Relaxed structures from a DFT study of Sn on Hf's site next to interstitial O in HfO2 (P21/c)

They can include metastable forms, forms that only their symmetry keeps from distorting, and reference structures, such as a clean host or a free molecule. Many lattices were held, and may come from another functional. Learned potentials proposed many of the starting structures, and made any amorphous part.

A supercell with the defect (47 Hf, 97 O and 1 Sn atoms, charge -2), relaxed in r2SCAN:
145
Lattice="-4.2489 10.3633 -5.2169 4.2489 10.3633 5.2169 11.0918 -5.1816 -5.2374" pbc="T T T"
Sn 7.765 5.447 -9.007
O 6.217 6.445 -7.988
O 6.677 3.842 -7.74
O 6.652 8.986 -7.739
O 8.83 6.724 -7.632
O 8.455 0.819 -7.018
O 3.378 6.064 -7.037
O 8.491 11.235 -7.037
Hf 5.107 10.123 -6.753
Hf 5.122 4.973 -6.743
Hf 9.876 5.124 -6.665
Hf 7.323 2.383 -6.314
Hf 7.437 7.465 -6.274
Hf 2.189 7.562 -6.3
O 9.142 3.267 -6.096
O 9.026 -1.722 -6.03
O 3.894 3.483 -6.042
O -1.249 8.712 -5.982
O 3.889 8.66 -6.031
O 9.029 8.707 -5.942
O 8.066 5.522 -5.754
O 10.827 -3.875 -5.419
O 5.678 6.479 -5.371
O 5.744 11.635 -5.356
O 10.85 11.658 -5.355
O 10.867 1.224 -5.342
O 5.742 1.25 -5.331
O 0.599 6.454 -5.328
O 10.809 6.504 -5.322
O 0.631 11.598 -5.345
O 6.172 3.878 -5.115
O 1.093 9.098 -5.106
O 6.216 9.144 -5.139
O 8.047 1.719 -4.409
O 2.938 6.904 -4.428
O 2.943 12.066 -4.418
O 8.044 12.126 -4.416
Hf 9.799 2.77 -4.154
Hf 4.699 7.974 -4.155
Hf 9.795 -2.38 -4.143
Hf 4.65 2.816 -4.132
O 7.896 7.255 -4.115
Hf -0.475 8.037 -4.086
Hf 9.759 8.048 -4.072
Hf -0.567 13.077 -4.1
Hf 4.644 13.162 -4.144
Hf 9.777 13.193 -4.136
Hf 7.008 5.42 -3.843
Hf 6.877 0.214 -3.696
Hf 11.994 0.193 -3.715
Hf 1.748 5.426 -3.702
Hf 11.965 5.402 -3.723
Hf 1.752 10.556 -3.675
Hf 6.884 10.584 -3.724
Hf 11.984 10.597 -3.709
Hf 6.879 15.762 -3.696
O 8.591 -0.885 -3.432
O 3.438 4.293 -3.418
O 8.643 4.274 -3.417
O 3.486 9.47 -3.412
O 8.681 9.662 -3.435
O 3.46 14.669 -3.417
O 8.59 14.675 -3.42
O -1.702 9.497 -3.322
O 5.316 6.499 -2.756
O 5.301 1.323 -2.737
O 10.431 1.313 -2.739
O 0.159 6.523 -2.722
O 10.41 6.514 -2.717
O 0.27 11.693 -2.717
O 5.315 11.699 -2.748
O 10.428 11.722 -2.724
O 5.298 16.879 -2.728
O 5.771 -1.335 -2.497
O 5.779 3.834 -2.506
O 10.933 3.839 -2.493
O 0.655 3.87 -2.544
O 0.657 9.036 -2.507
O 5.821 9.029 -2.525
O 10.909 9.032 -2.482
O 0.664 14.22 -2.466
O 5.779 14.223 -2.513
O 2.548 0.916 -1.974
O 7.622 0.868 -1.814
O 7.622 5.982 -1.815
O 2.491 6.084 -1.824
O 12.728 6.061 -1.83
O 2.544 11.246 -1.799
O 7.604 11.232 -1.8
O 2.507 16.449 -1.821
Hf 4.211 -0.205 -1.543
Hf 9.342 4.943 -1.523
Hf -0.895 4.961 -1.522
Hf 4.221 4.958 -1.544
Hf 4.233 10.129 -1.548
Hf 9.334 10.174 -1.514
Hf -0.881 15.329 -1.501
Hf 4.215 15.341 -1.533
Hf 1.332 2.369 -1.198
Hf 6.461 7.507 -1.155
Hf 6.424 2.368 -1.088
Hf 11.566 2.374 -1.102
Hf 1.281 7.601 -1.105
Hf 11.554 7.555 -1.084
Hf 1.311 12.722 -1.101
Hf 6.442 12.75 -1.113
Hf 1.33 17.934 -1.095
O 8.179 8.614 -0.858
O 8.154 3.449 -0.806
O 3.012 3.491 -0.808
O 13.291 3.468 -0.827
O 3.028 8.648 -0.811
O 3.03 13.84 -0.82
O 4.871 6.423 -0.137
O 9.993 6.428 -0.115
O 4.87 11.622 -0.147
O 0.266 3.906 0.099
O 5.313 3.884 0.137
O 10.475 3.926 0.106
O 0.232 9.133 0.142
O 5.359 9.081 0.072
O 10.47 9.095 0.118
O 0.267 14.323 0.134
O 5.35 14.301 0.088
O 0.238 19.528 0.104
O 2.181 1.512 0.445
O 7.192 12.07 0.745
O 2.065 6.901 0.805
O 7.185 6.866 0.763
O 12.312 6.894 0.795
O 2.066 12.076 0.791
O 2.062 17.284 0.813
Hf 3.781 7.983 1.063
Hf 8.892 7.969 1.064
Hf 3.776 13.183 1.05
Hf 5.976 5.372 1.502
Hf 6.009 10.574 1.454
O 2.599 4.283 1.821
O 2.608 9.497 1.788
O 7.71 9.451 1.773
O 2.598 14.672 1.797
O 4.434 11.694 2.438
O 4.434 6.516 2.481
O 4.925 9.031 2.703
Hf 3.349 10.16 3.668
